Relaxed structures from a DFT study of Si on Ru's site at the I2 stacking fault on (0001) in Ru (P63/mmc)

They can include metastable forms and reference structures, such as a clean host or a free molecule. Learned potentials proposed many of the starting structures, and made any amorphous part.

A guest at one site (Ru143Si), relaxed in r2SCAN:
144
Lattice="8.1128 -4.6839 0 0 9.3679 0 -1.3521 -0.7807 25.6536" pbc="T T T"
Ru 6.763 -3.902 2.088
Ru 2.705 -1.561 2.087
Ru 5.411 -1.561 2.091
Ru 1.353 0.781 2.101
Ru 4.057 0.782 2.089
Ru 6.762 0.782 2.091
Ru 0.001 3.123 2.087
Ru 2.706 3.122 2.089
Ru 5.408 3.122 2.09
Ru 1.354 5.467 2.091
Ru 4.058 5.465 2.091
Ru 0.002 7.808 2.088
Ru 4.06 -2.341 4.223
Ru 6.764 -2.34 4.233
Ru 0.003 0.002 4.223
Ru 2.707 0.002 4.223
Ru 5.412 0.002 4.222
Ru 1.355 2.343 4.223
Ru 4.058 2.343 4.235
Ru 6.763 2.343 4.224
Ru 0.002 4.687 4.223
Ru 2.708 4.686 4.222
Ru 5.41 4.685 4.224
Ru 1.355 7.028 4.233
Ru 6.764 -3.904 6.36
Ru 2.704 -1.559 6.358
Ru 5.411 -1.563 6.37
Ru 1.352 0.78 6.37
Ru 4.054 0.778 6.362
Ru 6.761 0.78 6.359
Ru 0.002 3.121 6.358
Ru 2.701 3.122 6.362
Ru 5.406 3.121 6.368
Ru 1.352 5.468 6.37
Ru 4.056 5.465 6.359
Ru 0.001 7.81 6.36
Ru 4.059 -2.342 8.469
Ru 6.766 -2.344 8.48
Ru 0.015 0.008 8.484
Ru 2.691 0.008 8.484
Ru 5.412 0 8.469
Ru 1.352 2.326 8.484
Ru 4.054 2.34 8.479
Ru 6.761 2.343 8.469
Ru 0.002 4.686 8.469
Ru 2.706 4.686 8.469
Ru 5.41 4.684 8.469
Ru 1.353 7.031 8.48
Ru 6.715 -3.916 10.615
Ru 2.722 -1.593 10.614
Ru 5.396 -1.564 10.605
Ru 4.082 0.766 10.616
Ru 6.752 0.776 10.6
Ru 5.402 3.119 10.605
Ru -0.018 3.154 10.614
Ru 2.705 3.152 10.616
Ru 1.344 5.455 10.605
Ru 4.048 5.459 10.6
Ru -0.034 7.773 10.615
Si 1.35 0.779 10.668
Ru 5.435 -3.109 12.838
Ru 1.359 -0.799 12.83
Ru 4.06 -0.774 12.829
Ru 6.767 -0.794 12.836
Ru -0.012 1.576 12.83
Ru 2.731 1.577 12.833
Ru 5.401 1.574 12.836
Ru 1.359 3.903 12.829
Ru 4.064 3.89 12.836
Ru 6.774 3.911 12.831
Ru 0.025 6.262 12.838
Ru 2.697 6.258 12.836
Ru 4.055 -2.343 14.969
Ru 6.765 -2.346 14.957
Ru 0.002 0.001 14.966
Ru 2.702 0.001 14.966
Ru 5.409 -0.001 14.97
Ru 1.352 2.339 14.966
Ru 4.05 2.338 14.957
Ru 6.758 2.34 14.97
Ru -0.002 4.684 14.969
Ru 2.703 4.685 14.97
Ru 5.406 4.683 14.97
Ru 1.351 7.032 14.957
Ru 5.409 -3.121 17.079
Ru 1.351 -0.779 17.084
Ru 4.055 -0.78 17.076
Ru 6.76 -0.781 17.08
Ru 0.001 1.56 17.084
Ru 2.702 1.56 17.085
Ru 5.409 1.562 17.08
Ru 1.352 3.902 17.076
Ru 4.057 3.903 17.08
Ru 6.763 3.905 17.075
Ru 0.001 6.245 17.079
Ru 2.704 6.245 17.08
Ru 4.054 -2.344 19.22
Ru 6.758 -2.344 19.217
Ru -0.004 -0.002 19.222
Ru 2.702 -0.002 19.219
Ru 5.406 -0.003 19.221
Ru 1.349 2.341 19.219
Ru 4.054 2.34 19.216
Ru 6.758 2.341 19.22
Ru -0.003 4.683 19.22
Ru 2.701 4.683 19.221
Ru 5.407 4.682 19.22
Ru 1.349 7.024 19.217
Ru 5.407 -3.123 21.356
Ru 1.352 -0.781 21.356
Ru 4.056 -0.781 21.351
Ru 6.759 -0.781 21.354
Ru -0.001 1.561 21.356
Ru 2.704 1.561 21.357
Ru 5.407 1.56 21.353
Ru 1.351 3.903 21.351
Ru 4.055 3.902 21.353
Ru 6.76 3.903 21.352
Ru -0.001 6.244 21.356
Ru 2.703 6.244 21.354
Ru 4.055 -2.342 23.485
Ru 6.759 -2.342 23.482
Ru -0.003 -0.002 23.486
Ru 2.703 -0.001 23.484
Ru 5.406 -0.001 23.486
Ru 1.351 2.341 23.484
Ru 4.055 2.341 23.482
Ru 6.759 2.341 23.483
Ru -0.001 4.683 23.485
Ru 2.702 4.682 23.486
Ru 5.407 4.683 23.483
Ru 1.351 7.024 23.482
Ru 5.41 -3.122 25.615
Ru -1.349 -0.779 25.61
Ru 1.354 -0.779 25.612
Ru 4.058 -0.779 25.613
Ru 6.762 -0.78 25.615
Ru 0.002 1.562 25.612
Ru 2.706 1.562 25.615
Ru 5.411 1.562 25.615
Ru 1.354 3.904 25.613
Ru 4.059 3.905 25.615
Ru 0.001 6.247 25.615
Ru 2.706 6.246 25.615

A guest at one site (Ru143Si), relaxed in r2SCAN:
144
Lattice="8.1128 -4.6839 0 0 9.3679 0 -1.3521 -0.7807 25.6536" pbc="T T T"
Ru 6.762 -3.903 2.092
Ru 2.704 -1.559 2.098
Ru 5.41 -1.559 2.087
Ru 1.354 0.782 2.092
Ru 4.059 0.782 2.086
Ru 6.762 0.782 2.086
Ru 0.002 3.121 2.098
Ru 2.706 3.124 2.086
Ru 5.413 3.125 2.099
Ru 1.354 5.465 2.087
Ru 4.058 5.465 2.086
Ru 0.001 7.808 2.092
Ru 4.06 -2.34 4.229
Ru 6.764 -2.336 4.217
Ru 0.003 0.002 4.244
Ru 2.711 0.002 4.219
Ru 5.412 0.002 4.223
Ru 1.357 2.347 4.219
Ru 4.06 2.344 4.228
Ru 6.762 2.34 4.221
Ru 0.004 4.686 4.229
Ru 2.708 4.686 4.223
Ru 5.408 4.686 4.221
Ru 1.359 7.026 4.217
Ru 6.775 -3.911 6.349
Ru 0.001 7.823 6.349
Ru 2.705 -1.562 6.357
Ru 5.409 -1.56 6.362
Ru 1.341 0.774 6.352
Ru 4.056 0.78 6.362
Ru 6.761 0.782 6.363
Ru -0.001 3.124 6.357
Ru 2.703 3.123 6.362
Ru 5.408 3.123 6.358
Ru 1.353 5.465 6.362
Ru 4.058 5.464 6.363
Ru 4.059 -2.341 8.472
Ru 6.778 -2.337 8.476
Si 0 0 8.523
Ru 2.703 -0.016 8.476
Ru 5.41 0.001 8.473
Ru 1.338 2.348 8.476
Ru 4.058 2.343 8.471
Ru 6.752 2.356 8.476
Ru 0.002 4.685 8.472
Ru 2.706 4.685 8.473
Ru 5.416 4.669 8.476
Ru 1.365 7.039 8.476
Ru 6.733 -3.894 10.637
Ru 2.696 -1.569 10.609
Ru 5.4 -1.572 10.602
Ru 1.367 0.789 10.637
Ru 4.042 0.783 10.602
Ru 6.76 0.778 10.602
Ru -0.011 3.119 10.609
Ru 2.699 3.109 10.602
Ru 5.397 3.116 10.609
Ru 1.338 5.463 10.602
Ru 4.054 5.465 10.602
Ru -0.006 7.778 10.637
Ru 5.424 -3.126 12.808
Ru 1.351 -0.771 12.835
Ru 4.073 -0.777 12.842
Ru 6.766 -0.768 12.841
Ru 0.008 1.556 12.835
Ru 2.696 1.557 12.804
Ru 5.414 1.559 12.842
Ru 1.364 3.915 12.842
Ru 4.058 3.909 12.842
Ru 6.775 3.912 12.837
Ru 2.718 6.244 12.841
Ru 0.005 6.26 12.808
Ru 4.053 -2.342 14.97
Ru 6.755 -2.344 14.97
Ru -0.001 -0.001 14.972
Ru 2.704 0.001 14.969
Ru 5.407 -0.001 14.965
Ru 1.352 2.341 14.969
Ru 4.055 2.341 14.971
Ru 6.761 2.34 14.969
Ru -0.002 4.681 14.97
Ru 2.702 4.683 14.965
Ru 5.407 4.685 14.969
Ru 1.347 7.022 14.97
Ru 5.408 -3.122 17.079
Ru 1.353 -0.782 17.08
Ru 4.055 -0.781 17.086
Ru 6.76 -0.781 17.084
Ru -0.001 1.563 17.08
Ru 2.704 1.561 17.077
Ru 5.408 1.561 17.083
Ru 1.351 3.903 17.086
Ru 4.056 3.903 17.083
Ru 6.758 3.901 17.082
Ru 0 6.245 17.079
Ru 2.704 6.245 17.084
Ru 4.053 -2.343 19.221
Ru 6.757 -2.346 19.224
Ru -0.005 -0.003 19.218
Ru 2.7 -0.001 19.22
Ru 5.405 -0.002 19.213
Ru 1.35 2.339 19.22
Ru 4.054 2.341 19.223
Ru 6.758 2.341 19.223
Ru -0.003 4.681 19.221
Ru 2.7 4.682 19.213
Ru 5.406 4.682 19.223
Ru 1.347 7.025 19.224
Ru 5.406 -3.122 21.353
Ru 1.351 -0.782 21.354
Ru 4.055 -0.781 21.357
Ru 6.759 -0.782 21.355
Ru -0.001 1.561 21.354
Ru 2.703 1.561 21.353
Ru 5.406 1.56 21.355
Ru 1.351 3.903 21.357
Ru 4.054 3.902 21.355
Ru 6.76 3.903 21.361
Ru -0.001 6.243 21.353
Ru 2.702 6.244 21.355
Ru 4.054 -2.343 23.486
Ru 6.758 -2.344 23.486
Ru -0.002 -0.001 23.481
Ru 2.703 -0.001 23.485
Ru 5.407 -0.001 23.483
Ru 1.351 2.341 23.485
Ru 4.055 2.341 23.487
Ru 6.759 2.342 23.482
Ru -0.002 4.682 23.486
Ru 2.702 4.683 23.483
Ru 5.408 4.683 23.482
Ru 1.349 7.024 23.486
Ru 2.705 -3.121 25.614
Ru 5.412 -3.121 25.61
Ru -1.349 -0.779 25.625
Ru 1.353 -0.779 25.611
Ru 4.059 -0.779 25.616
Ru 0.002 1.561 25.611
Ru 2.708 1.563 25.612
Ru 5.411 1.564 25.611
Ru -1.35 3.904 25.614
Ru 1.354 3.905 25.616
Ru 4.06 3.904 25.611
Ru 0.003 6.247 25.61

A guest at one site (Ru143Si), relaxed in r2SCAN:
144
Lattice="8.1128 -4.6839 0 0 9.3679 0 -1.3521 -0.7807 25.6536" pbc="T T T"
Ru 6.761 -3.901 2.088
Ru 2.705 -1.562 2.085
Ru 5.41 -1.56 2.092
Ru 1.354 0.782 2.109
Ru 4.061 0.783 2.087
Ru 6.762 0.782 2.087
Ru -0.001 3.124 2.085
Ru 2.708 3.125 2.087
Ru 5.41 3.124 2.091
Ru 1.354 5.465 2.092
Ru 4.058 5.465 2.087
Ru 0.002 7.806 2.088
Ru 4.061 -2.34 4.222
Ru 6.761 -2.337 4.221
Ru 0.011 0.006 4.218
Ru 2.699 0.006 4.217
Ru 5.412 0.001 4.223
Ru 1.354 2.334 4.217
Ru 4.065 2.347 4.222
Ru 6.763 2.344 4.222
Ru 0.004 4.687 4.222
Ru 2.707 4.686 4.223
Ru 5.412 4.684 4.222
Ru 1.357 7.023 4.221
Si 1.357 0.783 6.347
Ru 6.758 -3.888 6.36
Ru 2.693 -1.572 6.362
Ru 5.406 -1.561 6.362
Ru 4.058 0.795 6.36
Ru 6.761 0.781 6.363
Ru -0.015 3.119 6.362
Ru 2.717 3.117 6.36
Ru 5.41 3.123 6.363
Ru 1.351 5.462 6.362
Ru 4.057 5.465 6.363
Ru 0.011 7.796 6.36
Ru 4.059 -2.341 8.474
Ru 6.759 -2.339 8.477
Ru 0.014 0.008 8.477
Ru 2.689 0.009 8.479
Ru 5.409 -0.001 8.473
Ru 1.353 2.324 8.479
Ru 4.061 2.345 8.476
Ru 6.761 2.344 8.474
Ru 0.002 4.686 8.474
Ru 2.704 4.685 8.473
Ru 5.41 4.683 8.474
Ru 1.354 7.023 8.477
Ru 6.748 -3.922 10.612
Ru 2.71 -1.564 10.615
Ru 5.396 -1.563 10.599
Ru 1.34 0.774 10.58
Ru 4.056 0.761 10.612
Ru 6.75 0.774 10.608
Ru 0 3.129 10.615
Ru 2.687 3.132 10.612
Ru 5.405 3.12 10.604
Ru 1.345 5.454 10.599
Ru 4.045 5.458 10.608
Ru -0.022 7.805 10.612
Ru 5.422 -3.119 12.836
Ru 1.36 -0.786 12.843
Ru 4.06 -0.774 12.832
Ru 6.774 -0.78 12.834
Ru 0 1.571 12.843
Ru 2.722 1.572 12.845
Ru 5.409 1.565 12.833
Ru 1.36 3.903 12.832
Ru 4.06 3.902 12.833
Ru 6.774 3.911 12.832
Ru 0.01 6.255 12.836
Ru 2.712 6.256 12.834
Ru 4.055 -2.343 14.971
Ru 6.759 -2.343 14.969
Ru 0 0 14.97
Ru 2.702 -0.001 14.967
Ru 5.408 -0.001 14.972
Ru 1.35 2.341 14.967
Ru 4.056 2.341 14.97
Ru 6.759 2.34 14.97
Ru -0.002 4.683 14.971
Ru 2.703 4.684 14.972
Ru 5.406 4.683 14.97
Ru 1.35 7.025 14.969
Ru 5.408 -3.124 17.084
Ru 1.351 -0.78 17.084
Ru 4.056 -0.78 17.081
Ru 6.759 -0.78 17.082
Ru 0 1.56 17.084
Ru 2.703 1.561 17.083
Ru 5.409 1.56 17.082
Ru 1.352 3.903 17.081
Ru 4.055 3.905 17.082
Ru 6.761 3.903 17.081
Ru -0.002 6.245 17.084
Ru 2.704 6.244 17.082
Ru 4.054 -2.343 19.222
Ru 6.757 -2.343 19.22
Ru -0.004 -0.002 19.227
Ru 2.702 -0.001 19.221
Ru 5.404 -0.003 19.224
Ru 1.35 2.341 19.221
Ru 4.054 2.341 19.219
Ru 6.758 2.341 19.221
Ru -0.002 4.682 19.222
Ru 2.7 4.682 19.224
Ru 5.406 4.682 19.221
Ru 1.35 7.023 19.22
Ru 5.407 -3.123 21.356
Ru 1.351 -0.781 21.353
Ru 4.055 -0.781 21.356
Ru 6.759 -0.781 21.356
Ru -0.001 1.561 21.353
Ru 2.704 1.561 21.356
Ru 5.408 1.561 21.356
Ru 1.351 3.903 21.356
Ru 4.055 3.903 21.356
Ru 6.76 3.903 21.354
Ru -0.001 6.244 21.356
Ru 2.703 6.244 21.356
Ru 4.055 -2.343 23.486
Ru 6.758 -2.344 23.482
Ru -0.001 -0.001 23.495
Ru 2.702 0 23.482
Ru 5.407 -0.001 23.487
Ru 1.351 2.34 23.482
Ru 4.054 2.341 23.485
Ru 6.76 2.342 23.483
Ru -0.002 4.684 23.486
Ru 2.703 4.683 23.487
Ru 5.408 4.683 23.483
Ru 1.349 7.025 23.482
Ru 5.412 -3.122 25.621
Ru -1.35 -0.779 25.615
Ru 1.354 -0.78 25.615
Ru 4.059 -0.779 25.613
Ru 6.762 -0.779 25.612
Ru 0.002 1.563 25.615
Ru 2.705 1.562 25.62
Ru 5.411 1.562 25.612
Ru 1.355 3.904 25.613
Ru 4.059 3.905 25.612
Ru 0.003 6.248 25.621
Ru 2.706 6.246 25.612

A guest at one site (Ru143Si), relaxed in r2SCAN:
144
Lattice="8.1128 -4.6839 0 0 9.3679 0 -1.3521 -0.7807 25.6536" pbc="T T T"
Ru 6.758 -3.888 2.089
Ru 2.694 -1.572 2.089
Ru 5.406 -1.559 2.089
Si 1.356 0.783 2.094
Ru 4.06 0.796 2.089
Ru 6.762 0.782 2.089
Ru -0.014 3.119 2.089
Ru 2.719 3.118 2.089
Ru 5.412 3.125 2.088
Ru 1.353 5.462 2.089
Ru 4.058 5.465 2.089
Ru 0.012 7.796 2.089
Ru 4.059 -2.34 4.223
Ru 6.761 -2.338 4.224
Ru 0.01 0.006 4.229
Ru 2.699 0.006 4.231
Ru 5.411 0.001 4.223
Ru 1.354 2.334 4.231
Ru 4.063 2.346 4.224
Ru 6.764 2.344 4.223
Ru 0.003 4.686 4.223
Ru 2.707 4.685 4.223
Ru 5.412 4.685 4.223
Ru 1.356 7.024 4.224
Ru 1.353 0.781 6.342
Ru 6.76 -3.902 6.364
Ru 2.704 -1.563 6.367
Ru 5.409 -1.562 6.357
Ru 4.058 0.782 6.365
Ru 6.761 0.781 6.364
Ru -0.002 3.123 6.367
Ru 2.707 3.123 6.365
Ru 5.408 3.123 6.358
Ru 1.352 5.465 6.357
Ru 4.057 5.465 6.364
Ru 0.001 7.805 6.364
Ru 4.058 -2.342 8.476
Ru 6.763 -2.342 8.467
Ru 0.002 0.001 8.472
Ru 2.704 0.002 8.474
Ru 5.41 0.001 8.476
Ru 1.354 2.341 8.474
Ru 4.057 2.342 8.468
Ru 6.763 2.343 8.476
Ru 0.001 4.685 8.476
Ru 2.705 4.685 8.476
Ru 5.41 4.685 8.476
Ru 1.354 7.028 8.467
Ru 6.755 -3.912 10.61
Ru 2.697 -1.566 10.612
Ru 5.398 -1.562 10.606
Ru 1.342 0.775 10.593
Ru 4.05 0.772 10.61
Ru 6.751 0.775 10.604
Ru -0.008 3.119 10.612
Ru 2.694 3.121 10.61
Ru 5.401 3.119 10.609
Ru 1.346 5.456 10.606
Ru 4.046 5.459 10.604
Ru -0.01 7.806 10.61
Ru 5.42 -3.118 12.84
Ru 1.364 -0.781 12.838
Ru 4.065 -0.778 12.832
Ru 6.772 -0.779 12.836
Ru 0.006 1.572 12.838
Ru 2.715 1.568 12.84
Ru 5.413 1.569 12.835
Ru 1.359 3.91 12.832
Ru 4.065 3.904 12.835
Ru 6.767 3.907 12.832
Ru 0.01 6.253 12.84
Ru 2.711 6.254 12.836
Ru 4.055 -2.342 14.97
Ru 6.76 -2.343 14.969
Ru -0.002 -0.001 14.972
Ru 2.703 0 14.969
Ru 5.406 -0.001 14.971
Ru 1.351 2.341 14.969
Ru 4.055 2.341 14.97
Ru 6.76 2.341 14.969
Ru -0.001 4.683 14.97
Ru 2.702 4.683 14.971
Ru 5.407 4.684 14.969
Ru 1.351 7.026 14.969
Ru 5.408 -3.123 17.083
Ru 1.351 -0.78 17.08
Ru 4.056 -0.78 17.083
Ru 6.76 -0.78 17.083
Ru 0 1.56 17.08
Ru 2.704 1.561 17.084
Ru 5.409 1.56 17.082
Ru 1.352 3.903 17.083
Ru 4.056 3.905 17.082
Ru 6.762 3.904 17.08
Ru -0.001 6.245 17.083
Ru 2.704 6.244 17.083
Ru 4.054 -2.344 19.222
Ru 6.757 -2.345 19.218
Ru -0.003 -0.002 19.236
Ru 2.7 -0.001 19.219
Ru 5.406 -0.001 19.223
Ru 1.349 2.339 19.219
Ru 4.053 2.34 19.22
Ru 6.759 2.342 19.219
Ru -0.003 4.683 19.222
Ru 2.702 4.682 19.223
Ru 5.407 4.682 19.219
Ru 1.347 7.024 19.218
Ru 5.408 -3.124 21.363
Ru 1.352 -0.782 21.356
Ru 4.056 -0.781 21.353
Ru 6.758 -0.781 21.353
Ru -0.001 1.561 21.356
Ru 2.702 1.56 21.363
Ru 5.408 1.56 21.354
Ru 1.352 3.903 21.353
Ru 4.055 3.903 21.354
Ru 6.76 3.903 21.357
Ru -0.002 6.245 21.363
Ru 2.703 6.243 21.353
Ru 4.055 -2.343 23.489
Ru 6.756 -2.343 23.479
Ru -0.002 -0.001 23.502
Ru 2.704 0 23.481
Ru 5.406 -0.002 23.484
Ru 1.352 2.342 23.481
Ru 4.054 2.341 23.488
Ru 6.759 2.339 23.482
Ru -0.002 4.683 23.489
Ru 2.702 4.683 23.484
Ru 5.405 4.684 23.482
Ru 1.349 7.022 23.479
Ru 2.707 -3.121 25.613
Ru 5.408 -3.119 25.613
Ru -1.342 -0.775 25.607
Ru 1.344 -0.775 25.607
Ru 4.058 -0.78 25.614
Ru 0.001 1.552 25.607
Ru 2.709 1.564 25.612
Ru 5.41 1.563 25.613
Ru -1.35 3.905 25.613
Ru 1.353 3.904 25.614
Ru 4.059 3.904 25.613
Ru 0.003 6.243 25.613

A guest at one site (Ru143Si), relaxed in r2SCAN:
144
Lattice="8.1128 -4.6839 0 0 9.3679 0 -1.3521 -0.7807 25.6536" pbc="T T T"
Ru 6.772 -3.906 2.097
Ru 2.709 -1.563 2.09
Ru 5.409 -1.561 2.089
Ru 1.345 0.777 2.095
Ru 4.057 0.783 2.089
Ru 6.764 0.782 2.089
Ru 0.001 3.128 2.09
Ru 2.707 3.122 2.089
Ru 5.405 3.121 2.089
Ru 1.353 5.465 2.089
Ru 4.059 5.466 2.089
Ru 0.003 7.818 2.097
Ru 4.059 -2.34 4.218
Ru 6.764 -2.337 4.228
Ru 0.003 0.002 4.203
Ru 2.709 0 4.226
Ru 5.412 0.002 4.224
Ru 1.355 2.346 4.226
Ru 4.06 2.344 4.22
Ru 6.761 2.342 4.226
Ru 0.003 4.685 4.218
Ru 2.708 4.686 4.224
Ru 5.409 4.684 4.226
Ru 1.358 7.027 4.228
Ru 6.761 -3.904 6.361
Ru 2.704 -1.56 6.355
Ru 5.408 -1.559 6.363
Ru 1.352 0.78 6.361
Ru 4.057 0.779 6.363
Ru 6.76 0.78 6.363
Ru 0.001 3.122 6.355
Ru 2.704 3.124 6.363
Ru 5.41 3.124 6.355
Ru 1.354 5.464 6.363
Ru 4.056 5.464 6.363
Ru 0 7.807 6.361
Ru 4.056 -2.341 8.473
Ru 6.762 -2.341 8.476
Ru 0.001 0.001 8.465
Ru 2.704 0 8.476
Ru 5.409 0.001 8.473
Ru 1.352 2.342 8.476
Ru 4.059 2.343 8.474
Ru 6.762 2.344 8.476
Ru 0.001 4.683 8.473
Ru 2.705 4.684 8.473
Ru 5.411 4.684 8.476
Ru 1.354 7.027 8.476
Ru 6.749 -3.906 10.61
Ru 2.694 -1.566 10.606
Ru 5.4 -1.567 10.605
Ru 1.345 0.777 10.613
Ru 4.048 0.776 10.606
Ru 6.753 0.777 10.607
Ru -0.009 3.116 10.606
Ru 2.696 3.117 10.606
Ru 5.398 3.117 10.606
Ru 1.343 5.46 10.605
Ru 4.049 5.46 10.607
Ru -0.008 7.798 10.61
Ru 5.415 -3.117 12.834
Ru 1.361 -0.776 12.835
Ru 4.067 -0.774 12.839
Ru 6.768 -0.774 12.838
Ru 0.008 1.566 12.835
Ru 2.709 1.564 12.833
Ru 5.417 1.565 12.836
Ru 1.363 3.909 12.839
Ru 4.064 3.909 12.836
Ru 6.773 3.91 12.844
Ru 0.008 6.248 12.834
Ru 2.714 6.248 12.838
Ru 4.054 -2.342 14.971
Ru 6.759 -2.343 14.971
Ru -0.003 -0.001 14.969
Ru 2.703 -0.001 14.971
Ru 5.408 -0.001 14.97
Ru 1.351 2.341 14.971
Ru 4.056 2.342 14.971
Ru 6.759 2.342 14.967
Ru -0.001 4.682 14.971
Ru 2.703 4.683 14.97
Ru 5.408 4.683 14.967
Ru 1.351 7.025 14.971
Ru 5.409 -3.123 17.079
Ru 1.351 -0.781 17.08
Ru 4.056 -0.781 17.083
Ru 6.76 -0.782 17.083
Ru -0.001 1.56 17.08
Ru 2.705 1.562 17.082
Ru 5.408 1.562 17.08
Ru 1.352 3.903 17.083
Ru 4.057 3.903 17.08
Ru 6.761 3.903 17.095
Ru 0 6.245 17.079
Ru 2.702 6.245 17.083
Ru 4.053 -2.343 19.22
Ru 6.758 -2.346 19.23
Ru -0.003 -0.002 19.224
Ru 2.701 -0.002 19.219
Ru 5.405 -0.002 19.22
Ru 1.349 2.341 19.219
Ru 4.055 2.341 19.229
Ru 6.757 2.34 19.223
Ru -0.002 4.682 19.22
Ru 2.701 4.682 19.22
Ru 5.405 4.682 19.223
Ru 1.347 7.025 19.23
Ru 5.407 -3.121 21.351
Ru 1.353 -0.783 21.352
Ru 4.055 -0.781 21.353
Ru 6.76 -0.782 21.36
Ru -0.001 1.563 21.352
Ru 2.703 1.56 21.359
Ru 5.405 1.558 21.353
Ru 1.351 3.902 21.353
Ru 4.052 3.902 21.353
Ru 6.759 3.902 21.373
Ru 0.001 6.243 21.351
Ru 2.703 6.245 21.36
Ru 4.054 -2.343 23.484
Ru 6.758 -2.34 23.483
Ru -0.012 -0.007 23.478
Ru 2.702 -0.001 23.484
Ru 5.407 -0.002 23.484
Ru 1.35 2.341 23.484
Ru 4.051 2.339 23.483
Ru 6.76 2.353 23.476
Ru -0.002 4.682 23.484
Ru 2.702 4.683 23.484
Ru 5.418 4.678 23.476
Ru 1.352 7.022 23.483
Ru 2.71 -3.122 25.613
Ru 5.422 -3.111 25.613
Ru 1.358 -0.794 25.613
Ru 4.059 -0.779 25.613
Ru -0.009 1.573 25.613
Ru 2.705 1.562 25.612
Ru 5.398 1.569 25.613
Ru -1.349 3.908 25.613
Ru 1.354 3.904 25.613
Ru 4.057 3.891 25.613
Si 6.759 3.902 25.621
Ru 0.017 6.251 25.613
